Relaxed point defects in Ti7TaC8 (Fm-3m)

Each is one defect in a periodic cell, named by the atoms that it adds and removes. Nearby atoms may have rearranged, and its site needn't be the most stable one. Unless it was free, the lattice is the bulk crystal's, which may come from another functional.

O in place of one C atom (C47OTa6Ti42), relaxed in r2SCAN:
96
Lattice="8.6931 4.3465 -4.3465 4.3465 -8.6931 -4.3465 -8.6931 4.3465 -4.3465" pbc="T T T"
C 2.173 -2.171 -10.864
C 6.52 -2.157 -10.866
Ti 6.52 -0.062 -10.865
Ti 2.163 -0.008 -10.865
C 4.357 0.011 -10.876
C 2.192 2.174 -10.867
Ti 4.282 2.173 -10.866
Ti -2.173 -2.172 -8.755
Ti -4.345 -4.344 -8.69
C -2.183 -4.336 -8.682
Ta -0.002 -4.344 -8.691
C 6.51 -4.345 -8.691
C -0.01 -2.163 -8.682
Ti 2.183 -2.173 -8.701
C 4.344 -2.183 -8.692
Ti 6.519 -2.18 -8.688
C 8.696 -2.164 -8.692
Ti 10.856 -2.172 -8.698
C -2.163 -0.01 -8.684
Ti -0.001 -0.002 -8.691
C 2.163 0 -8.693
Ta 4.347 0.001 -8.695
C 6.53 0.01 -8.703
C 0.003 2.164 -8.694
Ti 2.163 2.172 -8.685
C 4.357 2.183 -8.704
Ta 0 4.346 -8.693
C 2.183 4.348 -8.693
C -0.001 6.529 -8.694
Ti 2.176 6.511 -8.696
Ti 6.52 2.172 -8.631
C 6.52 -6.52 -6.503
Ti 2.183 -4.351 -6.52
C -0.01 -4.336 -6.51
C 4.344 -4.346 -6.529
Ti 6.52 -4.341 -6.527
C 8.696 -4.346 -6.51
O -2.173 -2.173 -6.52
Ti 0.064 -2.173 -6.52
C 2.154 -2.174 -6.519
Ti 4.353 -2.173 -6.52
C 6.52 -2.173 -6.52
Ti 8.687 -2.174 -6.519
C -4.336 -0.011 -6.51
C -0.01 -0.011 -6.53
Ti 2.183 0.008 -6.52
C 4.344 -0.001 -6.51
Ti 6.519 -0.005 -6.513
C 8.696 -0.001 -6.529
Ti 10.856 0.004 -6.521
Ti -2.173 0.062 -6.521
Ti -4.351 2.182 -6.519
C -2.173 2.156 -6.52
Ti 0.005 2.182 -6.519
C 2.173 2.171 -6.522
Ti 4.342 2.174 -6.511
C 6.52 2.173 -6.537
Ti 8.698 2.175 -6.51
C -4.345 4.345 -6.53
Ti -2.175 4.349 -6.521
C 0 4.347 -6.51
Ti 2.175 4.343 -6.52
C 4.345 4.347 -6.529
Ti 6.522 4.35 -6.511
Ti -0.005 6.511 -6.52
Ti 4.351 6.51 -6.522
C -0.01 -2.183 -4.357
Ti 6.52 -2.166 -4.352
C -2.183 -0.011 -4.357
C 4.357 -6.529 -4.336
Ti -0.002 -4.345 -4.348
C 2.163 -4.346 -4.347
Ta 4.348 -4.348 -4.345
Ti 2.183 -2.173 -4.342
C 4.344 -2.164 -4.348
Ti -4.345 -0.003 -4.349
Ta -0.002 -0.002 -4.349
C 2.183 0 -4.344
Ti 4.346 0 -4.347
C 6.51 -0.002 -4.348
C -4.346 2.163 -4.347
Ti -2.175 2.182 -4.344
C 0.002 2.184 -4.345
Ti 2.171 2.174 -4.349
C 4.346 2.163 -4.347
Ti 6.522 2.173 -4.343
C -2.163 4.344 -4.347
Ti 0 4.347 -4.347
Ta 4.347 4.346 -4.346
C 6.529 4.347 -4.348
C 2.173 -2.173 -2.173
C 0 0 -2.163
Ti 2.172 -0.003 -2.182
C -2.173 2.173 -2.173
Ti -0.005 2.172 -2.182
Ti 4.351 2.172 -2.182

Si in place of one C atom (C47SiTa6Ti42), relaxed in r2SCAN:
96
Lattice="8.6931 4.3465 -4.3465 4.3465 -8.6931 -4.3465 -8.6931 4.3465 -4.3465" pbc="T T T"
Ti 6.519 -0.166 -10.865
Ti 2.163 -0.013 -10.866
C 4.33 -0.016 -10.876
C 2.138 2.174 -10.867
Ti 4.182 2.174 -10.867
Ti -2.172 -2.172 -8.858
C 0.016 -2.164 -8.709
Ti 2.182 -2.175 -8.706
C 4.345 -2.186 -8.69
Ti 6.519 -2.183 -8.679
C 8.694 -2.167 -8.69
C -2.163 0.017 -8.71
Ti 0.004 0.004 -8.697
C 2.164 0 -8.693
Ta 4.343 -0.003 -8.69
C 6.529 -0.018 -8.676
Ti 8.695 -0.003 -8.69
C 0.001 2.167 -8.696
Ti 2.163 2.173 -8.68
C 4.33 2.183 -8.677
Ta 0 4.346 -8.693
C 2.18 4.347 -8.691
Ti 4.344 4.349 -8.691
C -0.003 6.527 -8.694
Ti 6.519 2.172 -8.527
C 0.016 -4.363 -6.511
Ti 2.182 -4.36 -6.521
C 4.345 -4.343 -6.533
Ti 6.52 -4.332 -6.53
C 8.694 -4.343 -6.514
Si -2.174 -2.174 -6.519
Ti 0.163 -2.173 -6.52
C 2.207 -2.173 -6.52
Ti 4.352 -2.174 -6.52
C 6.52 -2.173 -6.52
Ti 8.687 -2.173 -6.52
C -4.363 0.016 -6.511
C 0.016 0.016 -6.529
Ti 2.182 0.013 -6.518
C 4.345 -0.003 -6.507
Ti 6.519 -0.014 -6.51
C 8.694 -0.003 -6.526
Ti -2.172 0.165 -6.522
Ti -4.358 2.184 -6.521
C -2.173 2.208 -6.52
Ti 0.015 2.185 -6.519
C 2.173 2.174 -6.518
Ti 4.332 2.173 -6.508
C 6.519 2.173 -6.484
C -4.343 4.345 -6.533
C 0 4.346 -6.51
Ti 2.173 4.338 -6.519
C 4.344 4.348 -6.527
Ti -2.172 4.354 -6.521
C -2.173 6.518 -6.521
Ti -0.015 6.508 -6.52
C 2.173 6.484 -6.52
Ti 2.163 -6.519 -4.361
C 4.33 -6.529 -4.362
C 4.345 -2.16 -4.35
Ti 6.52 -2.163 -4.361
Ti -6.519 2.163 -4.359
Ti 2.174 2.175 -4.354
C -6.529 4.33 -4.363
C 2.163 -4.346 -4.347
Ta 4.345 -4.344 -4.349
C 0.016 -2.182 -4.33
Ti 2.182 -2.172 -4.333
C -2.182 0.016 -4.33
Ta 0.002 0.002 -4.345
C 2.186 0.003 -4.345
Ti 4.347 0 -4.347
C 6.51 0.001 -4.345
C -4.346 2.163 -4.347
Ti -2.172 2.183 -4.335
C 0.003 2.186 -4.345
C 4.347 2.163 -4.346
Ti 6.519 2.172 -4.338
Ta -4.344 4.345 -4.349
C -2.161 4.345 -4.349
Ti 0 4.347 -4.346
C 2.163 4.345 -4.348
Ta 4.346 4.347 -4.346
C 6.527 4.344 -4.347
Ti 8.69 4.344 -4.349
Ti 2.163 -4.333 -2.174
Ti 0.012 -2.172 -2.162
C 2.173 -2.173 -2.174
Ti -2.173 0.012 -2.163
C 0.001 0.001 -2.163
Ti 2.175 -0.011 -2.183
Ti -4.334 2.162 -2.174
C -2.173 2.174 -2.173
Ti -0.012 2.174 -2.184
C 2.174 2.174 -2.208
Ti 4.361 2.172 -2.185

B in place of one C atom (BC47Ta6Ti42), relaxed in r2SCAN:
96
Lattice="8.6931 4.3465 -4.3465 4.3465 -8.6931 -4.3465 -8.6931 4.3465 -4.3465" pbc="T T T"
Ti 2.173 0.001 -10.862
C 4.34 0 -10.871
C 2.172 2.174 -10.865
Ti 6.523 0 -10.832
C 0.007 -2.158 -8.693
Ti 2.173 -2.171 -8.693
C 4.347 -2.184 -8.692
Ti 6.52 -2.176 -8.693
C 8.693 -2.165 -8.692
Ti -2.169 -2.139 -8.693
C -2.163 0.004 -8.693
Ti 0.004 0.001 -8.692
C 2.163 0.002 -8.692
Ta 4.343 0 -8.693
C 6.53 0 -8.689
C 0 2.164 -8.693
Ti 2.173 2.174 -8.692
C 4.346 2.183 -8.692
Ta -0.003 4.346 -8.693
C 2.183 4.343 -8.693
C -0.007 6.524 -8.693
Ti 2.177 6.486 -8.693
C 0.007 -4.346 -6.505
Ti 2.173 -4.347 -6.517
C 4.347 -4.346 -6.531
Ti 6.52 -4.347 -6.523
C 8.693 -4.345 -6.511
Ti -4.345 -2.174 -6.521
C -2.172 -2.166 -6.513
Ti 0 -2.174 -6.52
C 2.174 -2.172 -6.52
Ti 4.346 -2.174 -6.52
C 6.52 -2.172 -6.519
Ti 8.693 -2.173 -6.52
C -4.346 0 -6.511
Ti -2.172 0 -6.517
C 0.001 0.001 -6.529
Ti 2.174 0.001 -6.519
C 4.347 0 -6.51
Ti 6.52 -0.001 -6.52
C 8.693 -0.001 -6.53
Ti -4.346 2.173 -6.52
C -2.172 2.173 -6.521
Ti 0 2.174 -6.519
C 2.173 2.172 -6.521
Ti 4.347 2.174 -6.52
C 6.519 2.172 -6.52
C -4.34 4.346 -6.535
Ti -2.174 4.346 -6.522
C 0 4.346 -6.51
Ti 2.173 4.347 -6.517
C 4.346 4.345 -6.528
C -2.174 6.519 -6.519
Ti 0.001 6.521 -6.521
C 2.174 6.513 -6.513
C 2.183 0 -4.35
Ti 2.173 -6.515 -4.347
C 4.34 -6.525 -4.346
Ti 0.003 -4.346 -4.346
C 2.163 -4.347 -4.347
Ta 4.345 -4.347 -4.347
Ti -2.174 -2.171 -4.347
C 0 -2.182 -4.346
Ti 2.174 -2.176 -4.346
C 4.348 -2.164 -4.348
Ti 6.521 -2.174 -4.347
Ti -4.343 0 -4.347
C -2.183 0 -4.346
Ta -0.002 0 -4.346
Ti 4.351 -0.001 -4.347
C 6.51 -0.001 -4.348
C -4.34 2.158 -4.347
Ti -2.174 2.17 -4.346
C 0 2.184 -4.347
Ti 2.174 2.176 -4.346
C 4.347 2.165 -4.348
Ti 6.519 2.169 -4.347
B -6.543 4.347 -4.347
Ta -4.323 4.346 -4.346
C -2.158 4.347 -4.347
Ti 0 4.346 -4.346
C 2.163 4.347 -4.347
Ta 4.347 4.347 -4.347
C 6.523 4.346 -4.346
Ti 8.649 4.347 -4.347
Ti 2.173 -4.346 -2.176
Ti 0.001 -2.172 -2.173
C 2.174 -2.18 -2.18
Ti -2.174 0 -2.178
C -0.006 0 -2.168
Ti 2.177 0 -2.207
Ti -4.347 2.173 -2.173
C -2.173 2.174 -2.174
Ti 0.001 2.172 -2.172
C 2.174 2.18 -2.18
Ti 4.347 2.173 -2.173

Se in place of one C atom (C47SeTa6Ti42), relaxed in r2SCAN:
96
Lattice="8.6931 4.3465 -4.3465 4.3465 -8.6931 -4.3465 -8.6931 4.3465 -4.3465" pbc="T T T"
C 2.173 -2.17 -10.862
Ti 6.519 -0.208 -10.864
Ti 2.152 -0.018 -10.863
C 4.336 -0.01 -10.875
C 2.128 2.175 -10.868
Ti 4.137 2.172 -10.866
Ti -2.172 -2.17 -8.901
C 0.01 -2.164 -8.703
Ti 2.193 -2.174 -8.711
C 4.345 -2.188 -8.69
Ti 6.518 -2.192 -8.677
C 8.694 -2.167 -8.692
Ti 10.845 -2.172 -8.708
C -2.164 0.012 -8.705
Ti 0.004 0.004 -8.698
C 2.162 -0.001 -8.692
Ta 4.342 -0.005 -8.688
C 6.529 -0.012 -8.681
Ti 8.695 -0.004 -8.689
C 0.001 2.167 -8.695
Ti 2.152 2.17 -8.675
C 4.336 2.181 -8.683
Ta -0.001 4.346 -8.692
C 2.18 4.347 -8.693
Ti 4.343 4.348 -8.69
C -0.002 6.527 -8.692
Ti 2.177 6.5 -8.706
Ti 6.519 2.171 -8.485
C 0.011 -4.358 -6.511
Ti 2.193 -4.361 -6.522
C 4.344 -4.344 -6.534
Ti 6.519 -4.33 -6.538
C 8.694 -4.344 -6.513
Se -2.174 -2.173 -6.52
Ti 0.208 -2.172 -6.521
C 2.217 -2.175 -6.518
Ti 4.364 -2.173 -6.52
C 6.519 -2.173 -6.52
Ti 8.674 -2.173 -6.52
C -4.358 0.011 -6.512
C 0.01 0.01 -6.529
Ti 2.193 0.018 -6.519
C 4.345 -0.003 -6.506
Ti 6.518 -0.016 -6.501
C 8.694 -0.001 -6.526
Ti 10.845 0.015 -6.522
Ti -2.172 0.208 -6.523
Ti -4.36 2.194 -6.521
C -2.173 2.22 -6.52
Ti 0.016 2.193 -6.518
C 2.173 2.169 -6.523
Ti 4.331 2.172 -6.5
C 6.52 2.174 -6.473
Ti 8.708 2.177 -6.498
C -4.343 4.347 -6.534
C 0 4.346 -6.51
Ti 2.175 4.329 -6.519
C 4.344 4.345 -6.527
Ti -2.174 4.363 -6.521
Ti 6.523 4.359 -6.5
Ti -0.016 6.5 -6.519
C 2.173 6.473 -6.52
Ti 4.361 6.498 -6.523
C 4.335 -6.528 -4.357
Ta 4.343 -4.342 -4.351
Ti 6.519 -2.155 -4.363
Ti 2.172 2.175 -4.363
C -6.528 4.336 -4.357
Ta -4.343 4.344 -4.351
C 2.163 -4.346 -4.347
C 0.011 -2.182 -4.335
Ti 2.193 -2.171 -4.332
C 4.344 -2.159 -4.349
C -2.182 0.01 -4.336
Ta 0.004 0.004 -4.344
C 2.187 0.002 -4.345
Ti 4.348 0.002 -4.347
C 6.51 0.001 -4.345
C -4.345 2.163 -4.348
Ti -2.173 2.192 -4.335
C 0.004 2.187 -4.347
C 4.347 2.163 -4.346
Ti 6.522 2.173 -4.329
C -2.159 4.345 -4.348
Ti 0.001 4.347 -4.348
C 2.163 4.345 -4.348
Ta 4.346 4.345 -4.346
C 6.526 4.346 -4.347
Ti 8.69 4.343 -4.348
C 2.174 -2.173 -2.174
C 0.001 0.001 -2.163
Ti 2.174 -0.012 -2.192
C -2.173 2.174 -2.173
Ti -0.014 2.174 -2.194
C 2.174 2.173 -2.22
Ti 4.362 2.172 -2.193

S in place of one C atom (C47STa6Ti42), relaxed in r2SCAN:
96
Lattice="8.6931 4.3465 -4.3465 4.3465 -8.6931 -4.3465 -8.6931 4.3465 -4.3465" pbc="T T T"
C 2.173 -2.171 -10.864
Ti 6.519 -0.163 -10.864
Ti 2.157 -0.015 -10.864
C 4.34 -0.006 -10.875
C 2.147 2.174 -10.868
Ti 4.183 2.173 -10.866
Ti -2.172 -2.171 -8.856
C 0.006 -2.164 -8.699
Ti 2.189 -2.174 -8.708
C 4.344 -2.186 -8.691
Ti 6.518 -2.188 -8.68
C 8.695 -2.166 -8.692
Ti 10.849 -2.172 -8.705
C -2.164 0.008 -8.701
Ti 0.003 0.004 -8.697
C 2.163 -0.001 -8.692
Ta 4.342 -0.004 -8.689
C 6.529 -0.008 -8.685
Ti 8.695 -0.003 -8.69
C 0.001 2.166 -8.695
Ti 2.157 2.171 -8.678
C 4.34 2.182 -8.687
Ta -0.001 4.346 -8.692
C 2.18 4.347 -8.693
Ti 4.344 4.348 -8.69
C -0.002 6.527 -8.693
Ti 2.176 6.504 -8.703
Ti 6.519 2.171 -8.53
C 0.007 -4.353 -6.511
Ti 2.189 -4.358 -6.522
C 4.344 -4.344 -6.533
Ti 6.52 -4.333 -6.534
C 8.695 -4.345 -6.512
S -2.174 -2.173 -6.52
Ti 0.163 -2.172 -6.521
C 2.199 -2.174 -6.519
Ti 4.359 -2.173 -6.52
C 6.52 -2.173 -6.52
Ti 8.679 -2.174 -6.52
C -4.353 0.006 -6.511
C 0.006 0.006 -6.529
Ti 2.189 0.015 -6.519
C 4.344 -0.002 -6.507
Ti 6.518 -0.013 -6.505
C 8.695 -0.001 -6.527
Ti 10.849 0.012 -6.521
Ti -2.172 0.163 -6.522
Ti -4.357 2.189 -6.521
C -2.173 2.201 -6.52
Ti 0.013 2.189 -6.518
C 2.173 2.171 -6.522
Ti 4.334 2.173 -6.504
C 6.52 2.173 -6.492
Ti 8.704 2.176 -6.503
C -4.343 4.346 -6.533
C 0 4.346 -6.51
Ti 2.175 4.335 -6.519
C 4.344 4.346 -6.527
Ti -2.174 4.358 -6.522
Ti 6.522 4.356 -6.504
Ti -0.012 6.504 -6.519
C 2.173 6.492 -6.52
Ti 4.358 6.503 -6.522
C 4.34 -6.528 -4.353
Ta 4.344 -4.343 -4.351
Ti 6.52 -2.159 -4.36
Ti 2.172 2.175 -4.358
C -6.529 4.34 -4.353
Ta -4.343 4.344 -4.35
C 2.163 -4.346 -4.347
C 0.007 -2.182 -4.34
Ti 2.189 -2.171 -4.335
C 4.344 -2.16 -4.349
C -2.182 0.006 -4.34
Ta 0.004 0.004 -4.344
C 2.186 0.002 -4.345
Ti 4.347 0.001 -4.347
C 6.51 0.001 -4.346
C -4.346 2.163 -4.347
Ti -2.173 2.188 -4.338
C 0.003 2.186 -4.346
C 4.347 2.163 -4.346
Ti 6.521 2.173 -4.335
C -2.16 4.345 -4.348
Ti 0.001 4.347 -4.348
C 2.163 4.346 -4.347
Ta 4.346 4.345 -4.346
C 6.527 4.346 -4.347
Ti 8.69 4.344 -4.348
C 2.173 -2.174 -2.174
C 0.001 0.001 -2.163
Ti 2.173 -0.009 -2.188
C -2.173 2.174 -2.173
Ti -0.011 2.174 -2.189
C 2.174 2.174 -2.201
Ti 4.359 2.172 -2.189

N in place of one C atom (C47NTa6Ti42), relaxed in r2SCAN:
96
Lattice="8.6931 4.3465 -4.3465 4.3465 -8.6931 -4.3465 -8.6931 4.3465 -4.3465" pbc="T T T"
C 2.173 -2.172 -10.865
C 6.52 -2.165 -10.866
Ti 2.171 -0.001 -10.866
C 4.352 0.006 -10.876
Ti 6.52 -0.005 -10.866
C 2.183 2.173 -10.867
Ti 4.342 2.173 -10.866
C -2.183 -4.341 -8.687
C 6.51 -4.346 -8.692
Ti -2.173 -2.173 -8.698
C -0.006 -2.163 -8.687
Ti 2.175 -2.173 -8.694
C 4.346 -2.183 -8.693
Ti 6.52 -2.175 -8.693
C 8.694 -2.163 -8.693
Ti 10.864 -2.173 -8.693
C -2.163 -0.006 -8.687
Ti 0 0 -8.693
C 2.164 0 -8.693
Ta 4.346 -0.001 -8.692
C 6.53 0.006 -8.699
C 0.001 2.163 -8.693
Ti 2.171 2.173 -8.692
C 4.352 2.183 -8.699
Ti 6.52 2.173 -8.688
Ta 0 4.347 -8.693
C 2.184 4.347 -8.694
C 0 6.53 -8.693
C 6.52 -6.52 -6.511
C -0.006 -4.341 -6.51
Ti 2.175 -4.347 -6.52
C 4.346 -4.347 -6.529
Ti 6.52 -4.346 -6.521
C 8.694 -4.347 -6.51
N -2.173 -2.173 -6.52
Ti 0.005 -2.173 -6.52
C 2.164 -2.173 -6.52
Ti 4.347 -2.173 -6.52
C 6.52 -2.173 -6.52
Ti 8.692 -2.173 -6.52
C -4.341 -0.006 -6.51
Ti -2.173 0.005 -6.52
C -0.006 -0.006 -6.53
Ti 2.175 0.001 -6.52
C 4.346 0 -6.51
Ti 6.52 0 -6.518
C 8.694 0 -6.53
Ti 10.864 0 -6.52
Ti -4.347 2.175 -6.52
C -2.173 2.165 -6.52
Ti 0 2.175 -6.52
C 2.173 2.172 -6.521
Ti 4.346 2.173 -6.518
C 6.52 2.173 -6.528
C -4.347 4.346 -6.529
Ti -2.174 4.347 -6.52
C 0 4.347 -6.51
Ti 2.174 4.346 -6.52
C 4.346 4.347 -6.53
Ti 0 6.518 -6.52
C -0.006 -2.183 -4.352
C -2.183 -0.006 -4.352
C 4.352 -6.529 -4.341
Ti 0 -4.347 -4.346
C 2.163 -4.347 -4.347
Ta 4.346 -4.346 -4.347
Ti 2.175 -2.173 -4.346
C 4.346 -2.164 -4.346
Ti 6.52 -2.172 -4.347
Ti -4.347 0 -4.346
Ta 0 0.001 -4.346
C 2.183 0 -4.346
Ti 4.346 0 -4.347
C 6.51 -0.001 -4.347
Ti -6.519 2.171 -4.347
C -4.347 2.164 -4.347
Ti -2.174 2.175 -4.347
C 0 2.183 -4.346
Ti 2.173 2.173 -4.347
C 4.346 2.163 -4.347
Ti 6.52 2.173 -4.346
Ta -4.346 4.346 -4.347
C -2.164 4.346 -4.346
Ti 0 4.347 -4.347
Ta 4.347 4.346 -4.347
C 6.53 4.347 -4.347
Ti 0 -2.173 -2.171
C 2.173 -2.173 -2.173
Ti -2.173 0 -2.171
C 0 0 -2.164
Ti 2.173 0 -2.175
Ti -4.346 2.171 -2.174
C -2.173 2.173 -2.173
Ti 0 2.173 -2.175
Ti 4.347 2.173 -2.175
Ti 0 0 0

P in place of one C atom (C47PTa6Ti42), relaxed in r2SCAN:
96
Lattice="8.6931 4.3465 -4.3465 4.3465 -8.6931 -4.3465 -8.6931 4.3465 -4.3465" pbc="T T T"
Ti 6.52 -0.145 -10.866
Ti 2.162 -0.011 -10.865
C 4.333 -0.013 -10.875
C 2.142 2.174 -10.867
Ti 4.202 2.173 -10.866
Ti -2.173 -2.172 -8.838
C 0.013 -2.164 -8.706
Ti 2.184 -2.174 -8.704
C 4.345 -2.186 -8.691
Ti 6.519 -2.184 -8.682
C 8.694 -2.166 -8.691
C -2.164 0.014 -8.707
Ti 0.004 0.005 -8.698
C 2.163 0 -8.693
Ta 4.342 -0.005 -8.688
C 6.529 -0.014 -8.679
Ti 8.697 -0.005 -8.688
C 0.001 2.166 -8.695
Ti 2.162 2.172 -8.682
C 4.333 2.182 -8.68
Ta 0 4.346 -8.692
C 2.181 4.347 -8.692
Ti 4.342 4.35 -8.688
C -0.002 6.527 -8.693
Ti 6.52 2.172 -8.548
C 0.013 -4.36 -6.511
Ti 2.184 -4.357 -6.522
C 4.345 -4.344 -6.533
Ti 6.519 -4.335 -6.531
C 8.694 -4.344 -6.513
P -2.173 -2.173 -6.52
Ti 0.144 -2.173 -6.52
C 2.204 -2.174 -6.519
Ti 4.355 -2.173 -6.52
C 6.519 -2.173 -6.52
Ti 8.684 -2.173 -6.52
C -4.36 0.013 -6.511
C 0.013 0.013 -6.529
Ti 2.184 0.011 -6.519
C 4.345 -0.002 -6.507
Ti 6.519 -0.012 -6.509
C 8.694 -0.002 -6.527
Ti -2.173 0.145 -6.521
Ti -4.356 2.184 -6.521
C -2.172 2.205 -6.52
Ti 0.011 2.185 -6.519
C 2.173 2.173 -6.52
Ti 4.335 2.173 -6.508
C 6.519 2.173 -6.488
C -4.343 4.346 -6.533
C 0 4.346 -6.51
Ti 2.174 4.337 -6.519
C 4.344 4.347 -6.527
Ti -2.173 4.356 -6.521
C -2.173 6.52 -6.519
Ti -0.011 6.508 -6.519
C 2.173 6.488 -6.519
Ti 2.162 -6.519 -4.357
C 4.333 -6.528 -4.36
Ta 4.343 -4.342 -4.352
Ti 6.519 -2.163 -4.358
Ti -6.519 2.162 -4.356
Ti 2.174 2.175 -4.356
C -6.529 4.333 -4.36
Ta -4.342 4.343 -4.352
C 2.163 -4.346 -4.347
C 0.013 -2.182 -4.333
Ti 2.184 -2.172 -4.336
C 4.345 -2.16 -4.349
C -2.182 0.013 -4.333
Ta 0.005 0.005 -4.343
C 2.186 0.002 -4.345
Ti 4.347 0.001 -4.347
C 6.51 0.001 -4.346
C -4.346 2.163 -4.347
Ti -2.172 2.184 -4.338
C 0.003 2.186 -4.346
C 4.347 2.163 -4.346
Ti 6.52 2.173 -4.337
C -2.161 4.345 -4.349
Ti 0.001 4.347 -4.347
C 2.163 4.346 -4.348
Ta 4.346 4.346 -4.346
C 6.527 4.345 -4.347
Ti 8.689 4.342 -4.35
Ti 2.162 -4.336 -2.174
Ti 0.01 -2.172 -2.161
C 2.173 -2.173 -2.174
Ti -2.172 0.01 -2.162
C 0.001 0.001 -2.163
Ti 2.174 -0.009 -2.184
Ti -4.336 2.161 -2.174
C -2.173 2.174 -2.173
Ti -0.01 2.175 -2.184
C 2.174 2.174 -2.205
Ti 4.358 2.172 -2.185

H in place of one C atom (C47HTa6Ti42), relaxed in r2SCAN:
96
Lattice="8.6931 4.3465 -4.3465 4.3465 -8.6931 -4.3465 -8.6931 4.3465 -4.3465" pbc="T T T"
C 2.173 -2.171 -10.864
C 6.52 -2.157 -10.867
Ti 6.519 -0.131 -10.864
Ti 2.157 -0.017 -10.864
C 4.361 0.016 -10.877
C 2.192 2.174 -10.867
Ti 4.215 2.172 -10.866
Ti -2.172 -2.171 -8.824
Ti -4.338 -4.337 -8.684
C -2.184 -4.33 -8.677
Ta -0.01 -4.336 -8.682
Ti 4.346 -4.345 -8.692
C 6.51 -4.346 -8.692
Ta 8.694 -4.346 -8.692
C -0.014 -2.163 -8.678
Ti 2.19 -2.172 -8.71
C 4.343 -2.184 -8.69
Ti 6.518 -2.185 -8.681
C 8.697 -2.165 -8.69
Ti 10.849 -2.17 -8.705
C -2.162 -0.014 -8.679
Ti -0.006 -0.008 -8.685
C 2.164 0 -8.693
Ta 4.353 0.009 -8.702
C 6.53 0.014 -8.707
C 0.004 2.165 -8.696
Ti 2.157 2.171 -8.676
C 4.361 2.184 -8.709
Ta 0.001 4.345 -8.694
C 2.182 4.35 -8.692
C -0.002 6.529 -8.695
Ti 2.177 6.503 -8.702
Ti 6.519 2.171 -8.562
C 6.519 -6.52 -6.504
Ti 2.191 -4.358 -6.518
C -0.015 -4.331 -6.51
C 4.343 -4.344 -6.53
Ti 6.52 -4.334 -6.532
C 8.697 -4.344 -6.511
H -2.173 -2.173 -6.52
Ti 0.131 -2.172 -6.521
C 2.155 -2.174 -6.519
Ti 4.358 -2.173 -6.52
C 6.52 -2.173 -6.52
Ti 8.681 -2.174 -6.52
C -4.332 -0.016 -6.509
C -0.014 -0.016 -6.53
Ti 2.19 0.017 -6.521
C 4.343 -0.003 -6.509
Ti 6.518 -0.012 -6.508
C 8.697 -0.003 -6.528
Ti 10.849 0.012 -6.523
Ti -2.172 0.131 -6.522
Ti -4.356 2.191 -6.516
C -2.174 2.158 -6.519
Ti 0.012 2.19 -6.516
C 2.173 2.171 -6.522
Ti 4.334 2.175 -6.504
C 6.52 2.174 -6.536
Ti 8.703 2.178 -6.502
C -4.344 4.345 -6.53
C 0 4.347 -6.51
Ti 2.176 4.34 -6.519
C 4.344 4.348 -6.529
Ti -2.177 4.353 -6.52
Ti 6.524 4.356 -6.503
Ti -0.012 6.504 -6.522
Ti 4.356 6.502 -6.525
Ti -0.008 -4.338 -4.355
C -0.015 -2.183 -4.362
Ti 6.52 -2.161 -4.359
Ti -4.338 -0.009 -4.356
C -2.184 -0.016 -4.363
Ta -0.01 -0.011 -4.357
Ti 2.17 2.174 -4.353
C 4.361 -6.531 -4.331
Ta 4.356 -4.356 -4.337
C 2.164 -4.346 -4.347
Ti 2.191 -2.175 -4.335
C 4.343 -2.163 -4.35
C 2.184 0.001 -4.343
Ti 4.346 -0.001 -4.348
C 6.51 -0.001 -4.348
C -4.346 2.164 -4.347
Ti -2.176 2.191 -4.338
C 0.002 2.184 -4.345
C 4.346 2.163 -4.347
Ti 6.523 2.173 -4.34
C -2.163 4.343 -4.348
C 6.528 4.346 -4.35
C 2.173 -2.174 -2.174
C 0 0 -2.164
Ti 2.17 -0.009 -2.191
C -2.173 2.174 -2.173
Ti -0.01 2.17 -2.191
Ti 4.359 2.17 -2.19
